Relaxed structures: amorphous SiO2/HfO2 with an oxide layer of 50% Nb and 50% Sr

Each slab has the added oxide between SiO2 below and HfO2 above. Learned potentials melted, quenched and relaxed it. DFT then relaxed only its middle, for up to 12 steps.

A slab (Hf24Nb4O110Si24Sr4), relaxed in r2SCAN:
166
Lattice="10.5 0 0 0 10.5 0 0 0 29" pbc="T T F"
O 7.487 4.775 5.081
O 4.785 4.361 5.191
O 6.222 2.207 5.354
O 9.976 4.324 5.515
O 9.567 6.902 5.546
O 2.153 3.563 5.55
Si 6.265 3.812 5.64
O 0.274 1.742 5.84
Si 8.825 5.439 5.844
O 1.538 8.068 5.766
O 9.984 9.557 5.935
O 6.051 10.086 5.913
O 8.296 1.01 6.007
Si 0.625 3.317 6.085
Si 3.409 4.463 6.073
O 2.889 5.972 6.095
O 4.306 8.141 6.17
Si 6.728 1.001 6.337
Si 10.488 8.053 6.284
Si 9.77 0.587 6.428
Si 2.859 7.511 6.535
Si 5.507 8.925 6.917
O 6.395 3.799 7.26
O 8.242 5.737 7.331
O 6.797 7.999 7.355
O 0.604 3.731 7.639
O 3.838 4.085 7.607
O 0.049 7.833 7.936
O 9.853 0.628 8.035
O 6.477 1.127 7.965
Si 7.15 6.618 8.148
O 2.609 7.785 8.119
O 4.895 9.647 8.235
Si 5.287 4.387 8.269
O 5.663 5.964 8.336
Si 1.298 8.377 8.827
O 1.968 9.874 8.914
Si 0.885 3.643 9.253
Si 3.606 9.955 9.279
Si 6.944 0.924 9.493
Si 9.829 0.987 9.611
O 7.84 6.78 9.584
O 2.403 3.313 9.697
O 3.604 1.002 9.77
O 8.348 1.627 9.813
O 5.511 3.892 9.78
O 0.142 2.356 9.863
O 0.476 5.034 10.019
O 7.077 9.884 9.994
O 0.958 7.662 10.192
O 3.848 8.966 10.537
O 10.187 10.232 10.557
O 6.018 1.544 10.653
Si 2.893 2.131 10.705
Si 0.763 6.276 11.025
Si 5.512 2.991 11.123
Si 7.308 6.865 11.095
O 5.711 7.189 11.124
O 4.009 2.848 11.64
Si 7.262 9.698 11.622
O 8.036 8.226 11.677
Si 4.79 8.395 11.71
O 1.854 1.636 11.841
O 2.105 6.182 11.94
O 7.568 5.565 11.962
O 10.108 6.806 12.046
Nb 10.105 8.879 12.16
O 5.791 9.542 12.272
O 8.327 0.069 12.383
O 6.361 3.447 12.409
O 1.489 8.758 12.45
O 3.917 7.832 12.938
O 0.101 3.762 13.009
Si 2.328 7.454 12.999
Sr 8.547 2.259 13.183
Nb 1.352 2.557 13.492
Nb 6.608 5.039 13.624
O 9.776 8.915 13.868
O 6.732 6.88 14.045
O 0.21 1.413 14.307
O 2.555 3.627 14.474
O 1.942 7.058 14.475
O 7.952 4.339 14.619
Sr 10.372 5.822 14.624
O 5.332 4.382 14.933
O 6.912 9.16 15.384
O 7.489 1.691 15.465
Si 7.152 7.575 15.5
O 8.674 7.223 15.918
O 4.175 10.149 15.888
Sr 9.522 10.327 15.89
Sr 3.66 7.645 16.095
Hf 6.739 3.381 16.234
Hf 3.563 3.533 16.209
O 2.549 1.772 16.335
Hf 6.082 0.244 16.352
O 5.147 2.111 16.393
O 6.104 6.821 16.486
O 2.982 5.315 16.982
O 0.222 5.662 17.017
Nb 3.163 0.419 17.474
O 7.741 0.074 17.605
O 7.856 4.261 17.62
O 10.258 8.906 17.633
O 2.51 9.114 17.615
O 5.227 4.152 17.726
Hf 9.622 7.072 17.822
O 1.281 3.406 18.068
O 5.026 10.422 18.137
Hf 6.231 5.988 18.354
O 1.31 0.625 18.492
Hf 1.68 5.3 18.488
O 7.913 6.834 18.782
O 4.809 7.264 18.826
O 3.455 1.908 18.977
O 0.857 7.094 19.117
Hf 1.087 9.131 19.235
Hf 8.135 0.461 19.448
O 9.539 2.044 19.356
O 6.804 2.151 19.471
Hf 4.871 3.17 19.548
Hf 8.365 3.708 19.516
Hf 1.105 2.287 19.557
Hf 4.808 9.037 19.601
O 3.139 4.51 19.9
O 10.088 4.602 19.962
O 6.467 4.696 20.004
O 9.905 9.987 20.049
O 3 9.727 20.055
O 6.586 9.822 20.096
O 1.277 3.331 21.66
O 4.779 3.328 21.659
O 8.274 3.33 21.657
O 1.281 8.581 21.664
O 4.775 8.579 21.658
O 8.276 8.579 21.661
O 1.277 0.609 21.856
O 4.775 0.607 21.857
O 8.276 0.606 21.855
O 1.278 5.859 21.855
O 4.777 5.856 21.852
O 8.277 5.858 21.855
Hf 3.027 4.744 22.141
Hf 6.526 4.744 22.141
Hf 10.026 4.746 22.142
Hf 3.026 9.994 22.146
Hf 6.525 9.995 22.143
Hf 10.027 9.996 22.145
Hf 1.277 2.082 23.245
Hf 4.776 2.082 23.245
Hf 8.275 2.082 23.242
Hf 1.279 7.33 23.247
Hf 4.777 7.331 23.243
Hf 8.277 7.331 23.246
O 3.028 3.377 23.617
O 6.527 3.378 23.619
O 10.024 3.378 23.616
O 3.03 8.626 23.623
O 6.524 8.628 23.617
O 10.026 8.627 23.62
O 3.025 0.935 23.672
O 6.527 0.936 23.667
O 10.026 0.937 23.669
O 3.028 6.183 23.668
O 6.527 6.185 23.667
O 10.028 6.185 23.669

A slab (Hf24Nb4O110Si24Sr4), relaxed in r2SCAN:
166
Lattice="10.5 0 0 0 10.5 0 0 0 29" pbc="T T F"
O 8.751 1.072 5.018
O 0.899 1.515 5.134
O 9.747 3.645 5.225
O 7.981 8.925 5.295
O 6.188 0.344 5.495
O 3.649 1.097 5.549
O 9.071 6.394 5.501
Si 9.928 2.061 5.605
Si 7.746 10.481 5.735
O 7.373 4.471 5.874
Si 8.949 4.845 6.007
Si 2.13 1.106 6.133
Si 8.864 7.868 6.176
Si 5.07 1.144 6.348
O 10.311 8.581 6.255
O 5.533 2.681 6.514
O 1.906 10.106 6.709
Si 6.373 3.944 7.024
O 9.815 1.931 7.234
O 8.029 0.079 7.34
O 2.064 2.247 7.266
O 5.334 5.141 7.365
Si 0.784 9.171 7.393
O 9.45 4.824 7.564
O 8.181 7.773 7.661
O 4.922 0.519 7.848
O 1.421 7.861 8.078
Si 9.256 0.728 8.173
O 7.304 3.575 8.318
O 10.433 10.126 8.405
O 3.167 4.187 8.515
Si 4.35 5.271 8.634
Si 2.384 2.801 8.729
O 3.718 6.763 8.713
Si 8.555 4.432 8.857
O 3.164 9.444 8.926
Si 2.671 7.928 9.095
Si 4.044 0.254 9.152
Si 8.155 7.361 9.222
O 7.859 5.784 9.354
O 8.906 1.289 9.622
O 3.156 1.591 9.563
O 1.175 3.283 9.692
O 9.598 7.68 9.902
O 5.156 4.915 9.986
O 9.265 3.854 10.206
O 6.998 7.861 10.276
O 5.021 10.318 10.312
O 2.157 7.813 10.635
O 6.267 2.076 10.91
Si 0.305 4.017 10.87
O 0.361 5.657 11.068
O 7.518 10.227 11.133
Si 6.124 0.559 11.206
Si 8.855 0.688 11.164
Si 10.002 7.011 11.33
O 10.182 10.306 11.329
Si 4.787 5.06 11.569
O 3.393 5.847 11.662
Si 7.066 7.256 11.798
Si 3.042 7.388 11.931
O 4.357 8.334 11.907
Sr 7.457 3.791 11.985
O 6.071 5.999 12.071
O 8.559 6.624 12.063
O 0.633 3.355 12.282
O 0.24 8.025 12.33
O 8.636 1.64 12.433
O 4.816 3.755 12.425
Si 0.366 9.642 12.622
O 5.497 0.163 12.736
Sr 3.011 2.085 12.72
O 6.704 8.355 12.96
Si 5.225 9.071 13.039
O 1.735 10.404 13.038
O 2.537 7.475 13.458
O 9.898 9.832 13.971
Sr 7.654 0.63 14.206
O 8.343 3.667 14.374
O 2.783 4.087 14.475
O 4.615 8.972 14.514
Sr 0.345 3.951 14.682
O 5.611 4.367 15.151
Nb 3.143 7.906 15.216
Nb 0.574 0.142 15.363
O 1.692 1.576 15.406
O 5.871 1.662 15.506
O 1.778 9.146 15.634
Nb 7.445 4.456 15.719
Nb 3.852 4.77 15.732
O 4.736 6.645 15.678
O 9.447 1.129 15.767
O 8.69 5.884 15.8
O 2.255 6.299 15.863
O 3.677 3.121 17.051
O 7.739 3.143 17.108
Hf 5.47 1.538 17.322
O 3.62 8.163 17.341
O 0.464 0.186 17.396
O 3.719 0.453 17.441
O 7.166 8.045 17.408
O 7.293 0.452 17.532
O 0.299 2.792 17.469
O 6.906 5.493 17.507
O 0.127 7.981 17.462
O 0.226 5.484 17.562
Hf 9.076 1.601 17.727
Hf 2.069 1.69 17.717
O 3.687 5.564 17.682
Hf 8.934 6.851 17.698
Hf 5.413 6.953 17.731
Hf 1.826 6.809 17.867
O 5.574 3.077 18.831
Hf 0.255 4.158 19.028
Hf 7.246 4.216 19.049
Hf 0.2 9.391 19.023
Hf 7.168 9.495 18.957
Hf 3.693 9.565 18.972
Hf 3.841 4.166 19.075
O 2.103 3.077 19.189
O 5.393 8.364 19.191
O 8.908 8.359 19.214
O 8.966 3.057 19.262
O 1.959 8.344 19.253
O 5.444 0.342 19.413
O 1.975 0.402 19.416
O 9.098 0.369 19.397
O 8.893 5.629 19.38
O 1.93 5.58 19.503
O 5.452 5.624 19.496
O 0.216 4.474 21.12
O 3.708 4.466 21.117
O 7.209 4.467 21.115
O 0.208 9.723 21.114
O 3.709 9.718 21.112
O 7.213 9.717 21.113
O 3.711 1.744 21.309
O 7.213 1.744 21.308
O 0.211 1.751 21.306
O 0.213 6.999 21.308
O 3.711 6.993 21.311
O 7.213 6.993 21.309
Hf 1.959 0.633 21.595
Hf 5.46 0.631 21.596
Hf 8.963 0.631 21.598
Hf 1.961 5.881 21.603
Hf 5.461 5.88 21.6
Hf 8.963 5.882 21.599
Hf 0.212 3.217 22.701
Hf 3.71 3.215 22.7
Hf 7.212 3.215 22.698
Hf 0.212 8.469 22.699
Hf 3.712 8.467 22.697
Hf 7.213 8.466 22.698
O 1.959 2.067 23.124
O 5.462 2.067 23.123
O 8.963 2.068 23.126
O 1.961 4.51 23.079
O 5.46 4.508 23.073
O 8.958 4.509 23.07
O 1.961 7.321 23.127
O 5.462 7.318 23.123
O 8.963 7.318 23.126
O 1.96 9.761 23.067
O 5.461 9.759 23.069
O 8.96 9.76 23.073

A slab (Hf24Nb4O110Si24Sr4), relaxed in r2SCAN:
166
Lattice="10.5 0 0 0 10.5 0 0 0 30" pbc="T T F"
O 8.5 3.417 5.139
O 6.526 1.433 5.658
Si 7.221 2.867 6.059
O 3.839 0.305 6.227
O 5.876 3.805 6.272
Si 9.366 3.855 6.529
Si 5.399 0.698 6.624
O 0.466 3.497 6.749
O 9.153 5.465 6.681
O 6.089 9.77 6.892
O 1.533 9.385 7.078
Si 2.679 0.043 7.375
O 8.234 2.994 7.411
O 3.312 3.668 7.372
O 7.688 7.738 7.469
O 1.906 1.447 7.607
Si 4.943 3.433 7.582
Si 1.785 3.06 7.674
O 5.182 1.82 7.814
Si 8.811 6.591 7.802
O 10.291 7.312 7.994
Si 6.584 8.789 8.059
Si 1.046 8.331 8.257
O 2.461 7.602 8.701
O 5.242 8.067 8.682
O 3.459 9.999 8.721
O 5.672 4.279 8.762
O 8.081 5.749 8.999
O 7.314 9.8 9.108
O 1.367 3.552 9.17
Si 3.756 8.474 9.253
O 0.505 9.265 9.471
Si 6.849 4.925 9.685
O 6.122 6.059 10.579
O 7.368 3.751 10.712
Si 7.629 9.951 10.68
Si 1.178 3.433 10.771
O 3.976 8.394 10.832
O 8.693 8.749 10.946
Si 10.317 8.911 10.918
O 8.396 0.807 11.145
O 0.076 2.303 11.098
O 2.596 2.929 11.37
O 0.307 7.459 11.406
O 6.207 9.852 11.461
O 0.752 4.804 11.585
O 0.16 10.209 11.835
Si 9.82 1.114 11.911
O 5.154 3.014 11.915
Si 5.054 8.83 11.965
Si 5.752 6.077 12.149
Si 6.685 3.511 12.182
O 4.248 5.604 12.326
Si 0.745 6.266 12.392
Si 3.696 2.829 12.534
O 5.878 7.608 12.646
O 2.235 6.649 12.849
O 6.706 4.989 12.896
O 4.067 9.434 13.057
O 7.305 2.446 13.184
O 3.567 1.438 13.321
O 9.706 1.616 13.442
O 3.224 3.878 13.714
Si 3.255 5.641 13.665
O 10.383 6.116 13.77
Si 3.347 0.005 13.982
O 1.776 10.327 14.307
Sr 0.611 3.466 14.459
Nb 8.104 1.777 14.795
O 4.399 5.792 14.892
O 2.051 5.446 14.964
O 8.607 10.447 15.085
O 6.21 1.174 15.238
O 8.906 3.308 15.335
O 10.348 8.679 15.29
O 4.048 10.234 15.426
O 2.144 8.022 15.579
O 6.386 8.911 15.615
Si 1.277 9.427 15.576
Nb 0.554 6.67 15.657
Si 5.604 10.335 15.886
Nb 3.711 4.228 16.011
O 8.874 6.93 15.993
Nb 8.368 8.759 15.959
O 2.443 2.752 16.147
O 5.386 3.54 16.426
O 0.322 5.153 16.703
Sr 4.399 7.487 16.758
O 1.198 10.295 16.935
O 7.909 1.779 17.105
Sr 8.352 4.816 17.224
O 3.245 5.363 17.35
O 5.466 0.049 17.476
O 0.804 7.404 17.632
O 8.279 9.381 17.64
Hf 5.969 2.037 17.762
Hf 2.065 1.78 17.92
O 0.058 1.952 18.43
O 6.565 6.335 18.355
O 3.976 2.476 18.564
Hf 1.534 5.684 18.625
Hf 8.91 0.783 18.697
O 2.702 0.07 18.834
O 1.791 3.632 18.848
O 3.216 7.994 18.87
Hf 1.273 9.004 18.961
O 6.74 3.546 19.064
O 10.156 4.945 19.333
O 6.907 0.869 19.42
O 10.046 9.826 19.44
Sr 6.6 8.793 19.599
O 3.194 5.518 19.96
Hf 6.671 5.614 20.145
O 1.036 7.086 20.177
Hf 0.16 3.01 20.291
O 8.896 1.93 20.435
Hf 3.375 3.511 20.381
O 8.238 7.032 20.471
O 1.937 1.891 20.593
Hf 3.375 0.346 20.691
Hf 6.78 2.439 20.739
O 5.353 6.928 20.746
Hf 3.463 7.418 20.726
O 4.832 1.75 20.887
Hf 9.883 6.172 20.931
O 1.942 9.366 21.038
O 5.301 4.199 21.107
O 4.739 9.425 21.097
O 8.475 4.482 21.191
O 1.385 4.349 21.253
O 3.302 2.871 22.777
O 6.798 2.875 22.78
O 10.304 2.879 22.775
O 3.303 8.123 22.768
O 6.803 8.127 22.772
O 10.303 8.128 22.776
O 3.304 0.15 22.971
O 6.805 0.154 22.965
O 10.304 0.155 22.962
O 3.302 5.397 22.964
O 6.804 5.401 22.967
O 10.302 5.405 22.974
Hf 1.55 4.286 23.259
Hf 5.053 4.282 23.258
Hf 8.553 4.289 23.261
Hf 1.553 9.537 23.254
Hf 5.054 9.536 23.255
Hf 8.554 9.538 23.255
Hf 3.304 1.62 24.361
Hf 6.804 1.62 24.36
Hf 10.305 1.622 24.357
Hf 3.304 6.87 24.352
Hf 6.804 6.873 24.355
Hf 10.304 6.875 24.361
O 1.549 2.914 24.733
O 5.049 2.915 24.737
O 8.555 2.914 24.731
O 1.555 8.165 24.727
O 5.052 8.165 24.726
O 8.553 8.167 24.729
O 1.552 0.472 24.783
O 5.056 0.473 24.782
O 8.554 0.472 24.783
O 1.555 5.724 24.785
O 5.053 5.724 24.778
O 8.551 5.725 24.789

A slab (Hf24Nb4O110Si24Sr4), relaxed in r2SCAN:
166
Lattice="10.5 0 0 0 10.5 0 0 0 29" pbc="T T F"
O 1.021 2.878 5.096
O 8.848 3.365 5.076
O 9.662 0.844 5.226
O 8.934 8.699 5.223
O 3.728 3.622 5.261
O 1.872 5.429 5.282
O 8.555 5.945 5.305
O 5.6 1.878 5.564
Si 10.038 2.383 5.615
O 6.349 4.383 5.557
Si 2.183 3.877 5.691
Si 7.954 4.515 5.822
O 3.03 7.819 5.91
Si 5.149 3.364 6.009
Si 9.135 7.288 6.024
Si 8.817 10.15 5.958
O 4.617 9.996 6.078
O 7.244 10.468 6.075
Si 1.817 6.752 6.238
O 0.26 7.228 6.202
Si 5.798 0.552 6.454
Si 4.233 8.568 6.745
O 5.679 7.827 6.94
O 10.024 2.492 7.243
O 2.139 3.711 7.312
O 8.171 4.303 7.437
O 8.223 7.359 7.383
O 9.385 9.998 7.459
O 4.959 3.397 7.637
O 2.187 6.271 7.749
O 5.723 0.973 8.036
Si 6.803 7.678 8.109
Si 9.48 3.697 8.185
O 0.044 4.913 8.288
Si 1.66 4.864 8.344
O 3.749 8.803 8.259
O 1.15 9.013 8.256
Si 10.202 9.527 8.74
Si 5.308 2.334 8.802
O 6.494 6.375 9.136
O 7.039 8.883 9.192
Si 2.463 8.912 9.268
O 9.92 0.416 9.632
O 9.196 3.202 9.648
O 6.586 2.646 9.742
O 9.564 8.376 9.72
O 4.032 2.345 9.769
O 2.221 4.376 9.793
O 2.26 10.371 10.06
O 2.398 7.73 10.286
Si 8.101 8.619 10.421
Si 7.873 3.128 10.533
Si 3.024 3.248 10.667
Si 6.74 6.058 10.73
Si 9.363 0.597 11.148
O 7.546 4.626 11.086
O 7.694 7.286 11.239
O 2.013 2.171 11.332
O 8.274 9.901 11.402
Si 1.839 0.564 11.472
O 8.47 1.978 11.588
O 5.384 6.024 11.6
O 3.814 3.978 11.854
O 0.247 0.42 11.981
Sr 1.465 7.831 12.321
O 2.644 10.2 12.571
Si 4.684 5.037 12.725
O 3.502 5.879 13.596
O 5.796 4.4 13.668
Sr 8.287 3.559 13.952
O 9.422 5.72 13.997
O 10.317 8.33 14.048
O 3.127 1.585 14.309
O 7.784 7.968 14.254
O 2.746 8.282 14.329
O 5.226 9.615 14.348
Nb 3.451 10.188 14.44
Si 9.215 7.205 14.53
Si 3.404 6.924 14.883
O 0.357 2.789 14.995
O 1.19 10.48 15.086
O 4.911 7.112 15.386
Nb 6.402 8.379 15.492
Nb 1.783 1.916 15.655
Nb 0.103 9.185 15.914
Sr 0.467 5.027 15.997
Sr 5.656 4.732 16.069
O 9.71 7.258 16.123
O 7.805 3.518 16.21
O 2.536 6.447 16.154
O 2.755 3.388 16.315
O 9.153 10.155 16.262
O 3.357 10.364 16.288
O 7.07 6.924 16.532
O 6.61 9.527 16.877
O 1.096 8.938 17.555
O 1.532 1.532 17.694
O 6.792 1.567 18.006
O 9.455 5.018 18.003
O 9.345 1.591 18.073
O 4.172 5.01 18.102
Hf 8.055 10.451 18.138
Hf 8.006 3.229 18.166
O 1.609 4.974 18.18
O 6.879 4.965 18.213
Hf 8.141 6.623 18.197
O 3.849 8.476 18.176
O 4.012 1.55 18.266
Hf 2.854 6.644 18.285
O 8.908 8.532 18.348
Hf 2.826 10.325 18.291
Hf 2.827 3.272 18.42
O 1.305 7.011 19.529
O 6.555 7.017 19.494
Hf 0.141 1.533 19.589
Hf 5.503 1.498 19.612
Hf 0.161 5.003 19.638
Hf 0.024 8.608 19.573
O 6.534 10.111 19.573
Hf 5.497 5.003 19.674
Hf 5.271 8.538 19.677
O 1.3 10.292 19.695
O 1.351 3.159 19.815
O 6.567 3.219 19.862
O 9.326 3.338 20.029
O 9.257 10.386 20.029
O 4.062 3.371 20.091
O 4.028 6.71 20.075
O 9.33 6.684 20.059
O 4.012 10.268 20.077
O 5.184 1.542 21.74
O 10.431 1.539 21.72
O 5.181 5.041 21.739
O 10.431 5.034 21.724
O 5.184 8.536 21.738
O 10.431 8.54 21.722
O 2.655 1.538 21.927
O 7.902 1.536 21.924
O 2.657 5.035 21.93
O 7.902 5.037 21.917
O 2.658 8.54 21.929
O 7.903 8.535 21.914
Hf 3.773 3.286 22.225
Hf 9.02 3.287 22.202
Hf 3.774 6.788 22.222
Hf 9.022 6.786 22.202
Hf 3.772 10.289 22.221
Hf 9.02 10.286 22.201
Hf 1.179 1.536 23.31
Hf 6.438 1.534 23.321
Hf 1.183 5.034 23.312
Hf 6.439 5.036 23.319
Hf 1.183 8.537 23.309
Hf 6.44 8.534 23.317
O 2.331 3.284 23.746
O 5.144 3.29 23.698
O 7.587 3.287 23.735
O 10.389 3.286 23.677
O 2.329 6.786 23.739
O 5.143 6.788 23.698
O 7.587 6.786 23.733
O 10.39 6.787 23.676
O 2.328 10.287 23.742
O 5.143 10.289 23.693
O 7.586 10.28 23.735
O 10.387 10.292 23.675

A slab (Hf24Nb4O110Si24Sr4), relaxed in r2SCAN:
166
Lattice="10.5 0 0 0 10.5 0 0 0 30" pbc="T T F"
O 0.013 8.662 5.447
O 0.058 4.29 5.455
O 8.322 10.027 5.526
O 9.067 2.102 5.564
O 1.52 6.485 5.698
O 8.272 7.332 5.721
O 6.614 1.457 5.845
O 2.605 4.09 5.82
O 2.578 8.879 5.787
O 8.034 4.657 5.918
Si 9.26 3.594 6.124
Si 9.034 8.709 6.097
Si 8.101 0.973 6.2
Si 1.323 4.971 6.195
Si 1.286 8.006 6.176
O 4.821 10.1 6.21
O 4.25 2.17 6.304
O 4.728 7.453 6.341
O 4.949 4.838 6.643
Si 3.943 8.838 6.637
Si 5.319 1.043 6.7
Si 3.852 3.66 6.733
Si 8.076 6.075 6.724
Si 5.199 6.271 7.347
O 6.773 6.34 7.608
O 9.481 3.463 7.741
O 9.126 8.83 7.721
O 8.233 0.871 7.823
O 1.112 4.947 7.823
O 9.29 6.03 7.806
O 1.049 8.034 7.788
O 3.565 8.89 8.216
O 5.707 0.946 8.291
O 3.523 3.583 8.293
Si 10.117 4.784 8.445
Si 10.39 8.672 8.724
O 4.507 6.543 8.795
Si 7.152 0.854 9.042
O 1.491 1.993 9.07
O 0.271 10.193 9.057
Si 4.165 7.984 9.439
Si 2.707 2.959 9.56
O 7.477 10.028 9.877
O 7.4 2.201 9.962
O 10.028 4.912 10.006
O 9.982 7.851 10.04
Si 0.765 0.85 10.058
O 5.558 8.389 10.151
O 3.659 2.006 10.438
O 3.096 7.688 10.605
O 2.183 4.078 10.655
O 5.644 0.454 11.017
O 1.785 10.413 11.044
O 10.246 1.516 11.05
Si 6.437 9.471 11.078
Si 9.369 4.974 11.445
Si 7.243 2.751 11.463
O 7.887 4.31 11.452
Si 9.337 8.041 11.503
Si 4.675 1.595 11.589
O 7.813 8.537 11.687
O 5.627 2.954 11.825
Sr 6.414 6.406 12.044
O 9.128 6.475 12.015
Si 1.62 4.562 12.096
O 1.664 6.192 12.136
Si 2.929 7.195 12.137
O 10.495 4.24 12.338
O 10.422 8.88 12.382
Si 1.338 9.709 12.415
O 5.644 9.06 12.571
O 7.782 2.058 12.788
O 4.175 6.542 12.9
O 2.552 8.645 12.889
O 4.11 1.076 13.005
Sr 10.049 1.984 13.295
O 2.265 3.897 13.397
O 1.343 0.245 13.637
Hf 4.378 9.704 13.881
O 6.308 5.31 14.215
Sr 6.069 2.684 14.479
O 5.608 0.259 15.049
Hf 4.727 6.059 15.023
O 2.685 5.981 15.156
O 4.635 8.124 15.175
O 10.094 0.657 15.429
O 2.113 2.292 15.377
Nb 1.835 4.355 15.352
O 0.104 4.757 15.361
Nb 1.498 0.621 15.621
O 2.813 9.756 15.722
O 4.459 3.981 15.973
O 7.561 8.685 16.256
O 7.7 1.146 16.483
Sr 9.154 6.68 16.557
Nb 6.557 10.137 16.567
O 4.941 6.627 17.044
Hf 3.62 8.291 17.092
O 10.303 8.957 17.19
Hf 9.473 0.346 17.337
O 2.14 4.22 17.305
O 0.948 0.964 17.5
O 1.968 7.073 17.68
O 5.024 9.805 17.682
Nb 4.232 3.396 17.797
O 7.383 5.62 18.174
O 3.134 2.058 18.317
O 5.907 2.648 18.255
O 2.567 9.492 18.461
O 7.743 10.294 18.523
O 10.23 5.095 18.677
O 9.361 1.938 18.763
Hf 0.871 8.495 18.846
Hf 1.659 5.39 18.878
Hf 5.557 6.361 18.895
O 4.126 4.866 19.032
O 9.505 7.425 19.196
O 4.395 7.942 19.244
Hf 1.111 1.88 19.287
Hf 7.424 1.847 19.425
O 10.245 9.943 19.705
Hf 8.583 5.621 19.751
Hf 8.371 8.9 19.823
Hf 4.105 9.908 19.762
O 7.026 7.392 19.913
O 1.702 3.683 20.101
O 5.908 0.414 20.217
O 2.323 0.738 20.286
O 1.498 6.965 20.32
O 7.312 3.864 20.382
O 8.136 1.381 21.303
O 0.264 1.869 21.477
O 3.236 9.423 21.558
O 10.429 5.146 21.679
O 8.223 6.229 21.745
O 8.395 9.06 21.801
O 4.806 5.443 21.862
O 5.71 8.818 21.943
Hf 1.599 0.267 22.143
Hf 1.314 3.612 22.107
Hf 6.298 3.925 22.128
Hf 6.74 0.163 22.21
O 5.603 2.003 22.283
Hf 1.206 6.874 22.365
O 0.748 8.843 22.479
O 2.626 2.163 22.634
Hf 6.877 7.347 22.89
Hf 9.297 1.848 23.053
O 2.242 5.069 23.113
O 7.931 3.343 23.175
Hf 9.086 5.156 23.27
Hf 4.085 8.983 23.346
Hf 9.47 9.127 23.512
O 6.808 5.419 23.577
O 2.789 7.397 23.572
O 8.12 0.305 23.719
O 0.118 0.399 23.663
Hf 4.212 1.754 23.716
O 10.393 3.537 23.696
Hf 4.096 5.656 23.677
O 5.404 0.064 23.836
O 10.169 6.816 23.756
O 2.89 0.045 23.876
O 5.174 7.369 24.11
O 4.543 3.704 24.191
O 7.936 8.105 24.283
